Relaxed structures: P63/mmc Tm(10-10) on I41/a BaMoO4(101)

4 cells of Tm(10-10) on 2 of BaMoO4(101), with [0001] along [010]; the film is strained by +1.8% and −2.7% in the plane and +0.3% along its normal. The learned potential PET-MAD placed the film on the substrate, for up to three pairs of terminations. DFT then relaxed up to 6 Å on each side of the interface, with the rest of the substrate held and the rest of the film rigid, and the same atoms of each slab alone.

The interface (Ba16Mo16O64Tm32), relaxed in r2SCAN+rVV10:
128
Lattice="5.5882 0 0 0 13.807 0 0 0 44.8" pbc="T T F"
O 1.74 6.778 6.757
O 4.534 13.681 6.757
Ba 2.875 1.938 6.881
Ba 0.081 8.841 6.881
O 3.39 4.451 7.056
O 0.596 11.354 7.056
O 0.619 3.23 7.627
O 3.413 10.133 7.627
Mo 2.848 5.932 7.83
Mo 0.053 12.836 7.83
O 1.462 0.104 8.092
O 4.256 7.007 8.092
O 4.243 1.824 9.079
O 1.449 8.728 9.079
Mo 0 2.98 9.248
Mo 2.795 9.883 9.248
O 2.1 5.572 9.408
O 4.894 12.476 9.408
O 4.93 4.432 10.023
O 2.136 11.335 10.023
O 1.326 2.365 10.255
O 4.12 9.268 10.255
Ba 2.799 0.085 10.521
Ba 0.005 6.988 10.521
Ba 2.794 4.136 11.793
Ba 0 11.039 11.793
O 4.29 1.877 12.036
O 1.496 8.78 12.036
O 3.486 6.719 12.284
O 0.692 13.623 12.284
O 0.692 5.648 12.758
O 3.486 12.552 12.758
Mo 0 1.249 13.07
Mo 2.794 8.153 13.07
O 1.299 2.437 13.301
O 4.093 9.34 13.301
O 4.29 4.079 14.117
O 1.496 10.982 14.117
Mo 0 5.266 14.348
Mo 2.794 12.17 14.348
O 4.896 0.867 14.659
O 2.102 7.771 14.659
O 4.896 6.7 15.133
O 2.102 13.603 15.133
O 1.299 4.639 15.382
O 4.093 11.542 15.382
Ba 2.794 2.38 15.625
Ba 0 9.284 15.625
Ba 2.794 6.397 16.903
Ba 0 13.301 16.903
O 4.29 4.138 17.146
O 1.496 11.042 17.146
O 0.692 2.078 17.394
O 3.486 8.981 17.394
O 3.486 1.007 17.869
O 0.692 7.91 17.869
Mo 0 3.511 18.18
Mo 2.794 10.414 18.18
O 1.299 4.699 18.411
O 4.093 11.602 18.411
O 4.29 6.34 19.227
O 1.496 13.244 19.227
Mo 2.794 0.625 19.458
Mo 0 7.528 19.458
O 4.896 3.129 19.77
O 2.102 10.032 19.77
O 2.102 2.058 20.244
O 4.896 8.961 20.244
O 1.299 6.901 20.492
O 4.093 13.804 20.492
Ba 2.794 4.642 20.735
Ba 0 11.545 20.735
Ba 0.151 1.491 22.054
Ba 2.74 8.604 22.054
O 0.145 4.396 22.366
O 1.572 13.137 22.376
O 3.467 11.028 22.642
O 2.701 6.095 22.983
O 4.556 13.233 23.492
Mo 1.083 5.412 23.615
Mo 2.735 12.626 23.66
O 1.04 8.681 24.261
Ba 4.003 4.034 24.409
Mo 5.515 7.148 24.533
Ba 5.142 10.853 24.491
O 5.357 1.913 24.573
Mo 3.861 0.657 24.938
O 1.859 0.154 25.101
O 1.553 4.226 25.094
O 2.202 11.26 25.053
Tm 1.346 2.131 26.017
Tm 2.021 9.226 26.119
O 4.103 9.287 26.489
O 3.551 2.199 26.645
Tm 1.749 12.647 26.738
Tm 1.314 5.633 26.767
O 2.071 7.532 27.47
O 0.709 3.651 27.64
O 0.957 0.694 27.677
Tm 4.232 7.475 27.732
Tm 4.4 0.488 27.814
Tm 4.19 3.799 27.981
Tm 4.52 10.726 28.052
O 5.446 8.974 29.024
Tm 1.469 7.509 29.644
Tm 1.462 0.527 29.795
Tm 1.305 3.966 29.769
Tm 1.585 10.886 29.869
Tm 4.191 5.637 30.927
Tm 4.316 9.105 30.915
Tm 4.272 12.639 30.959
Tm 4.209 2.243 31.095
Tm 1.453 2.25 32.947
Tm 1.453 5.701 32.947
Tm 1.453 9.153 32.947
Tm 1.453 12.605 32.947
Tm 4.247 0.528 34.079
Tm 4.247 3.979 34.079
Tm 4.247 7.431 34.079
Tm 4.247 10.883 34.079
Tm 1.45 0.523 36.053
Tm 1.45 3.974 36.053
Tm 1.45 7.426 36.053
Tm 1.45 10.878 36.053
Tm 4.241 2.25 37.224
Tm 4.241 5.702 37.224
Tm 4.241 9.153 37.224
Tm 4.241 12.605 37.224

The strained slab of P63/mmc Tm(10-10) alone (Tm32), relaxed in r2SCAN+rVV10:
32
Lattice="5.5882 0 0 0 13.807 0 0 0 24" pbc="T T F"
Tm 1.602 2.581 6.984
Tm 1.603 6.032 6.984
Tm 1.603 9.484 6.984
Tm 1.602 12.936 6.984
Tm 4.397 0.854 8.099
Tm 4.396 4.306 8.099
Tm 4.397 7.758 8.099
Tm 4.396 11.209 8.099
Tm 1.603 0.855 9.928
Tm 1.603 4.307 9.928
Tm 1.604 7.759 9.928
Tm 1.602 11.21 9.928
Tm 4.397 2.581 11.063
Tm 4.398 6.033 11.063
Tm 4.397 9.485 11.063
Tm 4.397 12.936 11.063
Tm 1.605 2.578 13.072
Tm 1.605 6.03 13.072
Tm 1.605 9.481 13.072
Tm 1.605 12.933 13.072
Tm 4.399 0.856 14.204
Tm 4.399 4.308 14.204
Tm 4.399 7.76 14.204
Tm 4.399 11.211 14.204
Tm 1.601 0.851 16.177
Tm 1.601 4.303 16.177
Tm 1.601 7.754 16.177
Tm 1.601 11.206 16.177
Tm 4.393 2.578 17.349
Tm 4.393 6.03 17.349
Tm 4.393 9.482 17.349
Tm 4.393 12.933 17.349
